Relaxed structures: Pm-3m MgPd(100) on R-3 Zn2SiO4(11-20)

15 cells of MgPd(100) on 2 of Zn2SiO4(11-20), with [010] along [0001]; the film is strained by +2.3% and −1.5% in the plane and −0.5% along its normal. The learned potential PET-MAD placed the film on the substrate, for up to three pairs of terminations. DFT then relaxed up to 6 Å on each side of the interface, with the rest of the substrate held and the rest of the film rigid, and the same atoms of each slab alone.

The strained slab of Pm-3m MgPd(100) alone (60 Mg and 60 Pd atoms), relaxed in r2SCAN+rVV10:
120
Lattice="3.3351 8.6613 0 -13.8841 8.6613 0 0 0 24" pbc="T T F"
Pd -1.93 3.29 6.587
Pd -4.929 4.445 6.587
Pd -7.928 5.6 6.587
Pd -0.818 6.177 6.587
Pd -3.817 7.332 6.587
Pd -6.816 8.487 6.587
Pd 0.294 9.065 6.587
Pd -9.816 9.642 6.587
Pd -2.705 10.219 6.587
Pd -12.815 10.797 6.587
Pd -5.705 11.374 6.587
Pd -8.704 12.529 6.587
Pd -11.703 13.684 6.587
Pd -7.592 15.416 6.587
Pd -10.591 16.571 6.587
Mg -0.986 1.269 7.971
Mg 0.126 4.157 7.971
Mg -2.873 5.311 7.971
Mg -5.873 6.466 7.971
Mg 1.238 7.044 7.971
Mg -8.872 7.621 7.971
Mg -1.762 8.198 7.971
Mg -11.871 8.776 7.971
Mg -4.761 9.353 7.971
Mg -7.76 10.508 7.971
Mg -0.65 11.085 7.971
Mg -10.759 11.663 7.971
Mg -3.649 12.24 7.971
Mg -6.648 13.395 7.971
Mg -9.648 14.55 7.971
Pd -1.93 3.29 9.582
Pd -4.929 4.445 9.582
Pd -7.928 5.6 9.582
Pd -0.818 6.178 9.582
Pd -3.817 7.332 9.582
Pd -6.816 8.487 9.582
Pd 0.294 9.065 9.582
Pd -9.815 9.642 9.582
Pd -2.705 10.219 9.582
Pd -12.815 10.797 9.582
Pd -5.705 11.374 9.582
Pd -8.704 12.529 9.582
Pd -11.703 13.684 9.582
Pd -7.592 15.416 9.582
Pd -10.591 16.571 9.582
Mg -0.986 1.269 11.135
Mg 0.126 4.157 11.135
Mg -2.873 5.311 11.135
Mg -5.873 6.466 11.135
Mg 1.238 7.044 11.135
Mg -8.872 7.621 11.135
Mg -1.762 8.198 11.135
Mg -11.871 8.776 11.135
Mg -4.761 9.353 11.135
Mg -7.76 10.508 11.135
Mg -0.65 11.086 11.135
Mg -10.759 11.663 11.135
Mg -3.649 12.24 11.135
Mg -6.648 13.395 11.135
Mg -9.648 14.55 11.135
Pd -1.93 3.29 12.72
Pd -4.929 4.445 12.72
Pd -7.928 5.6 12.72
Pd -0.818 6.177 12.72
Pd -3.817 7.332 12.72
Pd -6.816 8.487 12.72
Pd 0.294 9.065 12.72
Pd -9.815 9.642 12.72
Pd -2.705 10.219 12.72
Pd -12.815 10.797 12.72
Pd -5.705 11.374 12.72
Pd -8.704 12.529 12.72
Pd -11.703 13.684 12.72
Pd -7.592 15.416 12.72
Pd -10.591 16.571 12.72
Mg -0.985 1.27 14.268
Mg 0.127 4.157 14.268
Mg -2.873 5.312 14.268
Mg -5.872 6.467 14.268
Mg 1.238 7.044 14.268
Mg -8.871 7.622 14.268
Mg -1.761 8.199 14.268
Mg -11.87 8.777 14.268
Mg -4.76 9.354 14.268
Mg -7.759 10.509 14.268
Mg -0.649 11.086 14.268
Mg -10.758 11.664 14.268
Mg -3.648 12.241 14.268
Mg -6.647 13.396 14.268
Mg -9.647 14.551 14.268
Pd -1.929 3.292 15.87
Pd -4.929 4.446 15.87
Pd -7.928 5.601 15.87
Pd -0.818 6.179 15.87
Pd -3.817 7.334 15.87
Pd -6.816 8.488 15.87
Pd 0.294 9.066 15.87
Pd -9.815 9.643 15.87
Pd -2.705 10.221 15.87
Pd -12.815 10.798 15.87
Pd -5.704 11.376 15.87
Pd -8.704 12.53 15.87
Pd -11.703 13.685 15.87
Pd -7.592 15.418 15.87
Pd -10.591 16.572 15.87
Mg -0.988 1.273 17.328
Mg 0.124 4.16 17.328
Mg -2.876 5.315 17.328
Mg -5.875 6.47 17.328
Mg 1.235 7.047 17.328
Mg -8.874 7.624 17.328
Mg -1.764 8.202 17.328
Mg -11.873 8.779 17.328
Mg -4.763 9.357 17.328
Mg -7.762 10.511 17.328
Mg -0.652 11.089 17.328
Mg -10.761 11.666 17.328
Mg -3.651 12.244 17.328
Mg -6.651 13.399 17.328
Mg -9.65 14.553 17.328
